Relaxed point defects in Be2AgAlTe4 (I-42m)

Each is one defect in a periodic cell, named by the atoms that it adds and removes. Nearby atoms may have rearranged, and its site needn't be the most stable one. Unless it was free, the lattice is the bulk crystal's, which may come from another functional.

One interstitial H atom (Ag6Al6Be12HTe24, charge +1), loosely relaxed in r2SCAN+rVV10:
49
Lattice="2.9623 -8.8868 -5.9629 2.9623 8.8868 -5.9629 8.8868 -2.9623 5.9629" pbc="T T T"
Be 5.93 -2.984 -8.972
Te 7.232 1.29 -7.79
Te 4.524 -1.389 -7.666
Te 4.473 4.484 -7.651
Te 7.351 -4.492 -7.627
Te 10.414 -1.445 -7.649
H 8.395 2.336 -7.042
Al 5.91 -5.937 -5.999
Ag 8.892 -2.971 -5.999
Al 5.872 -0.041 -5.881
Te 4.482 -4.487 -4.359
Te 13.263 -1.444 -4.377
Te 4.476 7.323 -4.379
Te 7.355 -7.361 -4.349
Te 10.422 -4.493 -4.349
Te 7.373 -1.456 -4.327
Te 10.434 1.367 -4.312
Te 4.462 1.451 -4.314
Te 7.295 4.512 -4.304
Be 5.982 -8.981 -3.111
Be 2.88 -5.862 -3.099
Be 8.909 -5.943 -3.028
Be 5.891 -2.953 -3.017
Be 11.826 -2.947 -3.017
Be 2.936 -0.006 -2.998
Be 8.86 -0.01 -2.969
Be 5.907 2.947 -2.972
Te 10.34 -7.435 -1.689
Te 7.483 -4.362 -1.736
Te 4.394 -1.521 -1.685
Te 10.322 -1.524 -1.671
Te 1.514 1.526 -1.687
Te 7.447 1.531 -1.67
Te 10.323 4.393 -1.692
Al 8.895 -8.877 -0.068
Ag 11.872 -5.886 -0.057
Al 2.964 -2.968 -0.065
Al 8.896 -2.95 -0.015
Ag 5.927 -0.004 -0.032
Ag 11.841 0.006 -0.027
Al 8.897 2.964 -0.03
Ag 6.258 -5.59 0.276
Te 10.32 -4.407 1.615
Te 7.446 -1.53 1.62
Te 10.319 1.531 1.625
Be 8.885 -0.001 2.944
Be 8.886 -5.922 2.952
Be 5.931 -2.962 2.959
Ag 8.886 -2.968 5.921

One interstitial H atom (Ag6Al6Be12HTe24, charge -1), relaxed in r2SCAN+rVV10:
49
Lattice="2.9623 -8.8868 -5.9629 2.9623 8.8868 -5.9629 8.8868 -2.9623 5.9629" pbc="T T T"
Be 5.941 -2.944 -8.875
Be 5.936 2.954 -8.852
Te 7.363 -4.496 -7.57
Te 4.515 -1.399 -7.554
Te 7.348 1.434 -7.637
Te 4.462 4.47 -7.633
Te 10.394 -1.478 -7.38
Ag 8.874 2.933 -5.994
Al 5.857 5.867 -5.962
Al 5.93 -5.928 -5.909
Ag 2.984 -2.932 -5.914
Al 5.953 0.11 -5.949
Ag 2.97 2.966 -5.924
Ag 8.805 -3.051 -5.809
Te 7.443 -7.308 -4.299
Te 4.504 -4.483 -4.268
Te 10.487 -4.504 -4.273
Te 7.339 -1.383 -4.27
Te 13.319 -1.429 -4.277
Te 10.439 1.461 -4.308
Te 7.353 4.484 -4.331
Te 4.488 7.336 -4.291
Te 4.489 1.454 -4.247
Be 6.618 -9.504 -3.513
Be 8.921 0.025 -2.98
Be 5.943 2.994 -2.957
Be 8.94 -5.897 -2.938
Be 5.92 -2.926 -2.944
Be 11.882 -2.946 -2.945
Be 2.967 0.01 -2.931
Be 11.841 2.978 -2.906
Te 7.543 1.61 -1.684
Te 10.342 4.4 -1.677
Te 10.348 -7.44 -1.607
Te 7.468 -4.372 -1.627
Te 4.379 -1.526 -1.597
Te 10.331 -1.518 -1.629
Te 1.531 1.53 -1.594
Ag 6.006 0.118 -0.11
Al 8.886 -2.939 0.034
Al 9.011 3.001 -0.001
Ag 11.826 5.884 0.012
Al 8.938 -8.864 0.057
H 4.51 -1.427 1.621
Te 7.501 -1.422 1.635
Te 10.32 -4.368 1.685
Te 10.357 1.541 1.71
Be 5.321 -2.286 2.446
Be 8.922 0.032 3.032

One interstitial H atom (Ag6Al6Be12HTe24, atomic moments summing to 0.7 μB), relaxed in r2SCAN+rVV10:
49
Lattice="2.9623 -8.8868 -5.9629 2.9623 8.8868 -5.9629 8.8868 -2.9623 5.9629" pbc="T T T"
Ag 5.907 -0.038 -11.876
Be 5.924 -2.954 -8.872
Be 5.933 2.973 -8.886
Te 7.36 -4.5 -7.57
Te 4.516 -1.399 -7.56
Te 7.341 1.481 -7.612
Te 4.453 4.464 -7.633
Te 10.383 -1.493 -7.371
Al 5.949 0.1 -5.955
Ag 8.877 2.946 -5.96
Al 5.862 5.875 -5.992
Al 5.922 -5.932 -5.918
Ag 2.984 -2.931 -5.917
Ag 2.967 2.959 -5.919
Ag 8.79 -3.064 -5.801
Te 7.433 -7.309 -4.29
Te 4.505 -4.474 -4.273
Te 10.488 -4.502 -4.273
Te 7.342 -1.381 -4.268
Te 13.316 -1.42 -4.273
Te 10.446 1.458 -4.309
Te 7.335 4.491 -4.322
Te 4.492 7.316 -4.277
Te 4.489 1.452 -4.25
Be 6.623 -9.503 -3.51
Be 8.929 0.022 -2.981
Be 5.938 2.976 -2.952
Be 8.938 -5.896 -2.938
Be 5.922 -2.927 -2.943
Be 11.883 -2.948 -2.945
Be 2.96 0.015 -2.933
Be 11.859 2.973 -2.946
Te 7.554 1.607 -1.688
Te 10.392 4.39 -1.657
Te 10.353 -7.434 -1.612
Te 7.462 -4.376 -1.626
Te 4.385 -1.513 -1.602
Te 10.339 -1.516 -1.632
Te 1.521 1.522 -1.592
Ag 6.008 0.126 -0.103
Al 8.943 -8.86 0.036
Al 8.888 -2.939 0.017
Al 9.008 2.995 -0.001
H 4.506 -1.423 1.616
Te 7.5 -1.428 1.638
Te 10.325 -4.365 1.678
Te 10.356 1.531 1.711
Be 5.319 -2.277 2.441
Be 8.919 0.027 3.036
